Relaxed structures: P6/mmm SrPd5(11-21) on C2/m Nb6C5(11-1)

2 cells of SrPd5(11-21) on 3 of Nb6C5(11-1), with [2-1-1-3] along [112]; the film is strained by +1.7% and +1.3% in the plane and −1.3% along its normal. The learned potential PET-MAD placed the film on the substrate, for up to three pairs of terminations. DFT then relaxed up to 6 Å on each side of the interface, with the rest of the substrate held and the rest of the film rigid, and the same atoms of each slab alone.

The interface (45 C, 54 Nb, 60 Pd and 12 Sr atoms), relaxed in r2SCAN+rVV10:
171
Lattice="3.6518 6.0354 0 -12.7635 6.0354 0 0 0 38.4" pbc="T T F"
C -6.12 4.699 6.96
C -0.649 4.699 6.96
C -7.94 10.735 6.96
Nb -4.469 3.648 7.708
Nb 1.002 3.648 7.708
Nb -10.825 6.507 7.664
Nb -5.353 6.507 7.664
Nb 0.119 6.507 7.664
Nb -6.289 9.684 7.708
C -2.687 2.436 8.11
C -9.978 8.472 8.11
C -4.506 8.472 8.11
C -9.081 5.488 8.19
C -3.61 5.487 8.19
C 1.862 5.488 8.19
Nb -7.204 4.37 8.642
Nb -1.732 4.37 8.642
Nb -9.024 10.405 8.642
Nb -0.987 1.337 8.994
Nb -8.278 7.373 8.994
Nb -2.806 7.373 8.994
C -5.447 3.286 9.521
C 0.025 3.286 9.521
C -11.81 6.293 9.526
C -6.338 6.294 9.526
C -0.866 6.294 9.526
C -7.267 9.322 9.521
Nb -3.675 2.129 10.212
Nb -10.967 8.165 10.212
Nb -5.495 8.165 10.212
Nb -10.096 5.211 10.279
Nb -4.624 5.211 10.279
Nb 0.848 5.211 10.279
C -1.795 1.092 10.888
C -9.087 7.127 10.888
C -3.615 7.127 10.888
Nb -6.267 3.001 11.571
Nb -0.795 3.001 11.571
Nb -12.7 6.082 11.623
Nb -7.228 6.082 11.623
Nb -1.756 6.082 11.623
Nb -8.087 9.037 11.571
C 0.923 1.913 12.248
C -6.369 7.948 12.248
C -0.897 7.948 12.248
C -5.44 4.936 12.257
C 0.032 4.936 12.257
C -7.26 10.971 12.257
Nb -9.965 6.869 12.812
Nb -4.493 6.869 12.812
Nb 0.978 6.869 12.812
Nb -3.684 3.818 13.036
Nb 1.788 3.818 13.036
Nb -5.504 9.853 13.036
C -1.795 2.751 13.598
C -8.199 5.756 13.592
C -2.723 5.755 13.59
C 2.751 5.757 13.572
C -9.087 8.776 13.6
C -3.61 8.783 13.58
Nb -6.423 4.607 14.226
Nb -0.941 4.611 14.229
Nb -8.242 10.64 14.219
Nb -0.082 1.649 14.255
Nb -7.368 7.68 14.266
Nb -1.899 7.681 14.263
C -4.551 3.565 14.952
C 0.912 3.555 14.957
C -6.388 9.6 14.956
Nb -2.678 2.529 15.63
Nb -9.027 5.502 15.609
Nb -3.531 5.461 15.606
Nb 1.911 5.475 15.569
Nb -9.966 8.526 15.631
Nb -4.51 8.543 15.603
C -0.898 1.368 16.271
C -7.304 4.38 16.258
C -1.835 4.381 16.325
C -8.199 7.396 16.344
C -2.725 7.4 16.275
C -9.117 10.417 16.25
Nb -5.392 3.309 16.897
Nb 0.068 3.305 16.898
Nb -7.233 9.341 16.892
Nb -11.836 6.312 17.007
Nb -6.41 6.286 17.062
Nb -0.935 6.306 17.068
C -3.672 2.206 17.688
C -10.04 5.232 17.677
C -4.555 5.185 17.668
C 0.893 5.201 17.677
C -10.955 8.206 17.7
C -5.516 8.215 17.684
Nb -1.913 1.052 18.063
Nb -8.29 4.073 18.107
Nb -3.754 7.113 18.071
Nb -10.103 10.135 18.102
Nb -2.788 4.094 18.293
Nb -9.185 7.109 18.258
Pd -6.326 3.029 19.586
Pd -12.721 6.066 19.623
Pd -3.785 2.078 19.918
Pd -10.173 5.106 19.912
Pd -4.733 5.225 19.908
Pd -11.127 8.254 19.927
Pd -1.033 2.459 19.997
Pd -7.408 5.5 19.995
Pd -2.216 6.429 19.986
Pd -8.625 9.479 20.04
Sr 0.65 5.131 20.549
Sr -5.735 8.153 20.549
Pd -2.575 4.163 21.234
Pd -8.961 7.184 21.24
Pd -2.571 1.679 22.329
Pd -8.953 4.693 22.323
Pd -3.943 6.236 22.326
Pd -10.321 9.259 22.339
Pd -0.327 3.122 22.502
Pd -6.718 6.147 22.509
Pd -1.282 6.249 22.512
Pd -7.657 9.248 22.532
Sr -5.526 3.272 22.57
Sr -11.884 6.289 22.59
Pd 1.099 5.265 23.595
Pd -5.278 8.279 23.594
Pd -1.149 1.287 24.681
Pd 1.131 2.796 24.681
Pd -7.531 4.305 24.681
Sr -2.059 4.305 24.681
Pd -5.25 5.814 24.681
Sr -8.441 7.323 24.681
Pd -2.969 7.323 24.681
Pd -0.234 7.323 24.681
Pd -9.351 10.341 24.681
Pd -6.615 10.341 24.681
Pd -5.254 3.344 25.814
Pd -11.636 6.362 25.814
Pd -2.977 2.384 26.947
Pd -0.241 2.384 26.947
Pd -9.358 5.401 26.947
Pd -6.622 5.401 26.947
Pd -3.886 5.401 26.947
Sr 1.585 5.401 26.947
Pd -1.606 6.91 26.947
Pd -10.268 8.419 26.947
Sr -4.796 8.419 26.947
Pd -7.987 9.928 26.947
Pd -1.612 4.439 28.068
Pd -7.994 7.457 28.068
Sr -4.852 3.466 29.105
Sr -11.234 6.483 29.105
Pd -1.634 1.948 29.189
Pd 0.626 3.454 29.242
Pd -8.016 4.966 29.189
Pd -5.756 6.472 29.242
Pd -3.006 6.508 29.187
Pd -0.291 6.495 29.243
Pd -9.388 9.526 29.187
Pd -6.673 9.512 29.243
Pd 1.979 5.519 30.363
Pd -4.403 8.536 30.363
Sr -1.366 4.513 31.349
Sr -7.748 7.531 31.349
Pd -0.141 1.489 31.356
Pd -2.982 1.605 31.448
Pd -6.523 4.507 31.356
Pd -9.364 4.623 31.448
Pd -4.317 6.045 31.446
Pd -2.019 7.713 31.358
Pd -10.698 9.063 31.446
Pd -8.401 10.731 31.358

The strained slab of P6/mmm SrPd5(11-21) alone (60 Pd and 12 Sr atoms), relaxed in r2SCAN+rVV10:
72
Lattice="3.6518 6.0354 0 -12.7635 6.0354 0 0 0 25.6" pbc="T T F"
Pd -6.187 3.084 6.669
Pd -12.569 6.101 6.669
Pd -1.138 2.089 7.609
Pd -7.519 5.107 7.609
Sr 0.87 5.21 7.603
Pd -2.516 6.688 7.611
Sr -5.512 8.227 7.603
Pd -8.898 9.706 7.611
Pd -3.916 2.186 7.686
Pd -4.789 5.086 7.687
Pd -10.297 5.204 7.686
Pd -11.171 8.103 7.687
Pd -2.435 4.209 8.661
Pd -8.817 7.227 8.661
Pd -0.158 3.261 9.791
Pd -6.539 6.279 9.791
Pd -1.07 6.257 9.81
Pd -7.452 9.275 9.81
Pd -2.463 1.741 9.867
Sr -5.644 3.242 9.903
Pd -8.845 4.759 9.867
Pd -3.821 6.246 9.867
Sr -12.026 6.26 9.903
Pd -10.202 9.264 9.867
Pd 1.177 5.288 10.986
Pd -5.205 8.306 10.986
Pd -1.107 1.308 12.098
Pd 1.174 2.817 12.098
Pd -7.489 4.326 12.098
Sr -2.017 4.326 12.098
Pd -5.208 5.835 12.098
Sr -8.399 7.344 12.098
Pd -2.927 7.344 12.098
Pd -0.191 7.344 12.098
Pd -9.309 10.362 12.098
Pd -6.573 10.361 12.098
Pd -5.212 3.365 13.231
Pd -11.593 6.383 13.231
Pd -2.934 2.405 14.364
Pd -0.198 2.405 14.364
Pd -9.316 5.422 14.364
Pd -6.58 5.422 14.364
Pd -3.844 5.422 14.364
Sr 1.628 5.422 14.364
Pd -1.563 6.931 14.364
Pd -10.226 8.44 14.364
Sr -4.754 8.44 14.364
Pd -7.945 9.949 14.364
Pd -1.57 4.46 15.486
Pd -7.952 7.478 15.486
Sr -4.81 3.487 16.522
Sr -11.191 6.504 16.522
Pd -1.592 1.969 16.606
Pd -7.974 4.987 16.606
Pd -2.964 6.529 16.604
Pd -9.345 9.547 16.604
Pd 0.668 3.475 16.66
Pd -5.714 6.493 16.66
Pd -0.249 6.516 16.661
Pd -6.631 9.533 16.661
Pd 2.021 5.54 17.78
Pd -4.361 8.557 17.78
Pd -0.099 1.51 18.773
Pd -6.481 4.528 18.773
Sr -1.324 4.534 18.767
Sr -7.706 7.552 18.767
Pd -1.977 7.734 18.776
Pd -8.359 10.752 18.776
Pd -2.94 1.626 18.866
Pd -9.322 4.644 18.866
Pd -4.274 6.066 18.863
Pd -10.656 9.084 18.863

The interface (45 C, 54 Nb, 60 Pd and 12 Sr atoms), relaxed in r2SCAN+rVV10:
171
Lattice="3.6518 6.0354 0 -12.7635 6.0354 0 0 0 38.4" pbc="T T F"
C -6.12 4.699 6.663
C -0.649 4.699 6.663
C -7.94 10.735 6.663
Nb -4.469 3.648 7.411
Nb 1.002 3.648 7.411
Nb -10.825 6.507 7.367
Nb -5.353 6.507 7.367
Nb 0.119 6.507 7.367
Nb -6.289 9.684 7.411
C -2.687 2.436 7.813
C -9.978 8.472 7.813
C -4.506 8.472 7.813
C -9.081 5.488 7.893
C -3.61 5.487 7.893
C 1.862 5.488 7.893
Nb -7.204 4.37 8.345
Nb -1.732 4.37 8.345
Nb -9.024 10.405 8.345
Nb -0.987 1.337 8.697
Nb -8.278 7.373 8.697
Nb -2.806 7.373 8.697
C -5.447 3.286 9.225
C 0.025 3.286 9.225
C -11.81 6.293 9.23
C -6.338 6.294 9.23
C -0.866 6.294 9.23
C -7.267 9.322 9.225
Nb -3.675 2.129 9.915
Nb -10.967 8.165 9.915
Nb -5.495 8.165 9.915
Nb -10.096 5.211 9.982
Nb -4.624 5.211 9.982
Nb 0.848 5.211 9.982
C -1.795 1.092 10.591
C -9.087 7.127 10.591
C -3.615 7.127 10.591
Nb -6.267 3.001 11.275
Nb -0.795 3.001 11.275
Nb -12.7 6.082 11.326
Nb -7.228 6.082 11.326
Nb -1.756 6.082 11.326
Nb -8.087 9.037 11.275
C 0.923 1.913 11.951
C -5.44 4.936 11.961
C 0.032 4.936 11.961
C -6.369 7.948 11.951
C -0.897 7.948 11.951
C -7.26 10.971 11.961
Nb -9.965 6.869 12.515
Nb -4.493 6.869 12.515
Nb 0.978 6.869 12.515
Nb -3.684 3.818 12.739
Nb 1.788 3.818 12.739
Nb -5.504 9.853 12.739
C -1.8 2.743 13.299
C -8.203 5.749 13.295
C -2.724 5.755 13.281
C 2.741 5.752 13.292
C -9.09 8.778 13.289
C -3.622 8.78 13.301
Nb -6.426 4.604 13.919
Nb -0.956 4.604 13.912
Nb -8.248 10.636 13.917
Nb -0.087 1.644 13.96
Nb -7.377 7.677 13.961
Nb -1.903 7.682 13.956
C -4.561 3.557 14.661
C 0.906 3.566 14.661
C -6.382 9.594 14.658
Nb -2.686 2.504 15.335
Nb -9.02 5.471 15.316
Nb -3.565 5.479 15.29
Nb 1.918 5.485 15.307
Nb -9.989 8.538 15.324
Nb -4.51 8.535 15.341
C -0.924 1.357 16.035
C -7.332 4.37 16.03
C -1.832 4.377 15.984
C -8.196 7.395 15.999
C -2.723 7.407 16.001
C -9.129 10.42 15.981
Nb -5.415 3.33 16.583
Nb 0.072 3.285 16.586
Nb -7.254 9.334 16.574
Nb -11.873 6.327 16.715
Nb -6.383 6.281 16.714
Nb -0.944 6.293 16.687
C -10.034 5.236 17.333
C 0.922 5.198 17.341
C -3.662 2.206 17.358
C -4.562 5.205 17.398
C -10.961 8.229 17.404
C -5.473 8.2 17.36
Nb -1.955 1.047 17.903
Nb -2.788 4.141 17.902
Nb -9.187 7.148 17.854
Nb -3.688 7.073 17.855
Nb -10.057 10.103 17.896
Nb -8.345 4.076 17.967
Pd -0.099 4.889 19.138
Pd -1.043 7.924 19.135
Pd -7.37 10.903 19.135
Pd -6.501 7.954 19.155
Pd -1.999 2.908 19.949
Pd 2.747 5.53 19.94
Pd -8.351 5.979 19.931
Pd -3.693 8.493 19.948
Sr 0.917 1.926 20.037
Sr -5.473 4.922 20.036
Pd -2.405 5.833 20.198
Pd -8.809 8.88 20.212
Pd -0.586 4.058 21.829
Pd -6.955 7.098 21.833
Pd -1.871 8.347 21.824
Pd -8.231 11.361 21.832
Pd 2.188 3.917 21.99
Pd -3.307 4.008 22.008
Sr 0.762 6.805 21.994
Pd -4.174 6.885 22.009
Pd -9.681 7.006 21.998
Sr -5.576 9.841 22.009
Pd 0.724 1.859 23.067
Pd -5.68 4.87 23.068
Pd -1.607 2.807 24.044
Pd 2.963 5.817 24.046
Pd -7.987 5.845 24.056
Pd -3.409 8.819 24.059
Pd -4.334 2.822 24.168
Pd 0.684 4.318 24.167
Pd -10.718 5.843 24.174
Pd -5.693 7.333 24.169
Sr -8.899 8.85 24.249
Sr -2.513 5.821 24.265
Pd 0.724 6.809 25.27
Pd -5.658 9.827 25.27
Sr 0.267 1.734 26.403
Pd -2.924 3.243 26.403
Sr -6.115 4.752 26.403
Pd -0.643 4.752 26.403
Pd 2.093 4.752 26.403
Pd -9.306 6.261 26.403
Pd -7.025 7.77 26.403
Pd -4.289 7.77 26.403
Pd -1.553 7.77 26.403
Pd -7.935 10.788 26.403
Pd -2.923 5.713 27.516
Pd -9.305 8.73 27.516
Pd -1.53 3.655 28.64
Pd -7.911 6.673 28.64
Sr 0.301 6.682 28.602
Pd -2.897 8.193 28.641
Sr -6.081 9.7 28.602
Pd -9.278 11.211 28.641
Pd -4.248 3.675 28.697
Pd 1.227 3.662 28.693
Pd -10.63 6.693 28.697
Pd -5.155 6.68 28.693
Pd -0.144 1.611 29.825
Pd -6.526 4.629 29.825
Pd -2.497 2.502 30.849
Pd -8.879 5.52 30.849
Pd -5.24 2.553 30.916
Pd -0.217 4.047 30.916
Pd -11.622 5.57 30.916
Sr -3.241 5.619 30.91
Pd 2.04 5.607 30.85
Pd -6.598 7.065 30.916
Sr -9.623 8.637 30.91
Pd -4.342 8.625 30.85
Pd -0.29 6.501 31.755
Pd -6.671 9.519 31.755

The strained slab of P6/mmm SrPd5(11-21) alone (60 Pd and 12 Sr atoms), relaxed in r2SCAN+rVV10:
72
Lattice="3.6518 6.0354 0 -12.7635 6.0354 0 0 0 25.6" pbc="T T F"
Pd -1.986 3.429 6.755
Pd 2.985 5.048 6.753
Pd 0.292 5.112 6.843
Pd -8.368 6.447 6.755
Pd -6.089 8.129 6.842
Pd -3.396 8.066 6.753
Sr 0.996 1.924 6.86
Sr -5.387 4.942 6.86
Pd -0.564 7.949 6.852
Pd -6.946 10.967 6.851
Pd -2.077 5.94 7.836
Pd -8.459 8.958 7.837
Pd -3.413 3.873 8.961
Pd -0.674 3.913 9.012
Pd 2.043 3.915 8.959
Pd -9.794 6.89 8.961
Pd -7.055 6.931 9.012
Pd -4.339 6.932 8.959
Pd -2.031 8.409 9.01
Pd -8.413 11.427 9.01
Sr 1.142 6.912 9.06
Sr -5.241 9.929 9.06
Pd 0.712 1.847 10.132
Pd -5.67 4.864 10.132
Pd -4.299 2.815 11.247
Pd -1.573 2.816 11.243
Pd 0.721 4.315 11.249
Pd -10.681 5.833 11.247
Pd -7.955 5.834 11.243
Sr -2.487 5.826 11.223
Pd -5.661 7.333 11.249
Sr -8.869 8.844 11.223
Pd 3.002 5.819 11.256
Pd -3.38 8.836 11.256
Pd 0.717 6.792 12.369
Pd -5.665 9.809 12.369
Sr 0.26 1.717 13.503
Pd -2.931 3.226 13.503
Sr -6.122 4.735 13.503
Pd -0.65 4.735 13.503
Pd 2.086 4.735 13.503
Pd -9.313 6.244 13.503
Pd -7.032 7.752 13.503
Pd -4.296 7.752 13.503
Pd -1.56 7.752 13.503
Pd -7.942 10.77 13.503
Pd -2.93 5.695 14.616
Pd -9.312 8.713 14.616
Pd -1.537 3.638 15.739
Pd -7.918 6.655 15.739
Sr 0.294 6.665 15.702
Pd -2.904 8.176 15.741
Sr -6.088 9.682 15.702
Pd -9.285 11.194 15.741
Pd 1.22 3.645 15.792
Pd -4.255 3.658 15.796
Pd -10.636 6.676 15.796
Pd -5.162 6.662 15.792
Pd -0.151 1.593 16.924
Pd -6.533 4.611 16.924
Pd -2.504 2.485 17.949
Pd -8.886 5.502 17.949
Pd 2.033 5.589 17.95
Pd -4.349 8.607 17.95
Pd -5.247 2.535 18.016
Pd -0.224 4.029 18.015
Pd -11.629 5.553 18.016
Sr -3.248 5.602 18.01
Pd -6.605 7.047 18.015
Sr -9.63 8.619 18.01
Pd -0.297 6.484 18.855
Pd -6.678 9.501 18.855

The interface (45 C, 54 Nb, 60 Pd and 12 Sr atoms), relaxed in r2SCAN+rVV10:
171
Lattice="3.6518 6.0354 0 -12.7635 6.0354 0 0 0 38.4" pbc="T T F"
Nb -4.459 3.585 7.008
Nb 1.013 3.585 7.008
Nb -10.839 6.594 6.962
Nb -5.367 6.594 6.962
Nb 0.105 6.594 6.962
Nb -6.279 9.621 7.008
C -2.7 2.477 7.383
C -9.073 5.474 7.375
C -3.602 5.474 7.375
C 1.87 5.474 7.375
C -9.992 8.512 7.383
C -4.52 8.512 7.383
Nb -7.313 4.371 8.14
Nb -1.842 4.371 8.14
Nb -9.133 10.406 8.14
Nb -0.989 1.333 8.219
Nb -8.28 7.369 8.219
Nb -2.809 7.369 8.219
C -5.483 3.283 8.782
C -0.011 3.283 8.782
C -11.835 6.293 8.783
C -6.363 6.293 8.783
C -0.891 6.293 8.783
C -7.303 9.319 8.782
Nb -3.681 2.151 9.483
Nb -10.104 5.2 9.496
Nb -4.632 5.2 9.496
Nb 0.84 5.2 9.496
Nb -10.973 8.187 9.483
Nb -5.501 8.187 9.483
C -1.814 1.085 10.128
C -9.106 7.12 10.128
C -3.634 7.121 10.128
Nb -6.301 3.012 10.802
Nb -0.829 3.012 10.802
Nb -12.716 6.059 10.84
Nb -7.244 6.059 10.84
Nb -1.773 6.059 10.84
Nb -8.121 9.047 10.802
C 0.9 1.902 11.491
C -5.46 4.931 11.503
C 0.012 4.932 11.503
C -6.392 7.938 11.491
C -0.92 7.938 11.491
C -7.279 10.967 11.503
Nb -9.965 6.869 12.049
Nb -4.493 6.869 12.049
Nb 0.978 6.869 12.049
Nb -3.684 3.818 12.273
Nb 1.788 3.818 12.273
Nb -5.504 9.853 12.273
C -1.809 2.745 12.848
C -8.203 5.747 12.827
C -2.731 5.747 12.828
C 2.745 5.749 12.814
C -9.101 8.779 12.842
C -3.62 8.78 12.821
Nb -6.439 4.596 13.444
Nb -8.261 10.637 13.447
Nb -0.102 1.647 13.491
Nb -0.964 4.601 13.452
Nb -7.396 7.678 13.49
Nb -1.923 7.682 13.487
C -4.57 3.559 14.188
C 0.904 3.562 14.193
C -6.395 9.598 14.188
Nb -9.03 5.477 14.834
Nb -3.559 5.467 14.831
Nb 1.907 5.477 14.826
Nb -4.528 8.531 14.845
Nb -2.695 2.504 14.888
Nb -9.981 8.542 14.888
C -7.334 4.383 15.526
C -2.739 7.391 15.536
C -9.137 10.413 15.541
C -0.91 1.368 15.551
C -1.867 4.375 15.568
C -8.231 7.391 15.577
Nb -5.435 3.299 16.092
Nb 0.063 3.334 16.096
Nb -7.216 9.322 16.092
Nb -11.914 6.296 16.301
Nb -6.461 6.329 16.37
Nb -0.969 6.268 16.372
C -3.678 2.207 16.909
C -10.015 5.185 16.883
C -4.564 5.219 16.881
C 0.917 5.203 16.937
C -10.959 8.245 16.885
C -5.515 8.235 16.947
Nb -1.87 1.038 17.415
Nb -8.26 4.075 17.444
Nb -3.721 7.131 17.39
Nb -2.853 4.148 17.515
Nb -9.19 7.045 17.48
Nb -10.096 10.184 17.47
C -7.415 6.006 18.162
C -1.946 6.029 18.155
C 3.58 6.029 18.204
Pd 0.81 1.888 18.707
Pd -5.638 4.832 18.679
Pd -1.081 7.974 18.704
Pd -7.428 10.916 18.705
Pd -2.001 2.425 19.542
Sr -6.409 7.969 19.642
Pd -9.455 8.924 19.567
Sr -0.042 4.913 19.673
Pd -3.191 6.012 19.748
Pd -8.455 5.319 19.767
Pd -3.357 8.869 19.97
Pd 3.095 5.878 20.13
Pd -0.186 2.332 21.473
Pd -6.501 5.3 21.502
Pd -1.612 7.072 21.531
Pd -7.96 10.027 21.455
Sr -3.891 3.749 21.637
Pd 2.076 3.939 21.707
Sr -10.302 6.796 21.679
Pd 1.154 6.931 21.691
Pd -4.348 7.074 21.79
Pd -5.171 9.825 21.791
Pd -0.308 4.855 22.718
Pd -6.768 7.832 22.721
Pd -1.723 2.792 23.732
Pd -8.104 5.759 23.741
Pd -2.634 5.784 23.723
Pd -9.034 8.836 23.73
Pd -6.75 10.317 23.847
Pd 1.004 2.798 23.853
Pd -5.375 5.809 23.864
Sr 2.837 5.814 23.934
Pd -0.337 7.298 23.864
Sr -3.469 8.829 23.98
Pd -3.957 3.763 24.958
Pd -10.339 6.781 24.958
Pd -2.589 1.706 26.091
Pd 0.147 1.706 26.091
Pd -8.97 4.724 26.091
Pd -6.234 4.724 26.091
Sr -0.763 4.724 26.091
Pd -3.954 6.232 26.091
Sr -7.144 7.741 26.091
Pd -1.673 7.741 26.091
Pd -10.335 9.25 26.091
Pd -8.054 10.759 26.091
Pd 2.43 5.684 27.204
Pd -3.952 8.702 27.204
Pd -1.196 2.13 28.329
Sr -4.38 3.636 28.29
Pd -7.578 5.147 28.329
Pd -2.559 6.644 28.328
Sr -10.762 6.654 28.29
Pd -8.941 9.662 28.328
Pd 1.105 3.647 28.384
Pd -5.277 6.665 28.384
Pd 0.197 6.651 28.381
Pd -6.184 9.669 28.381
Pd -1.174 4.6 29.513
Pd -7.555 7.618 29.513
Pd -2.641 2.561 30.538
Pd -3.526 5.491 30.537
Pd -9.023 5.578 30.538
Pd -9.908 8.509 30.537
Pd 0.113 2.524 30.604
Pd -6.269 5.542 30.604
Sr 2.112 5.591 30.598
Pd -1.246 7.036 30.604
Sr -4.27 8.608 30.598
Pd -7.628 10.054 30.604
Pd -4.971 3.455 31.443
Pd -11.352 6.473 31.443
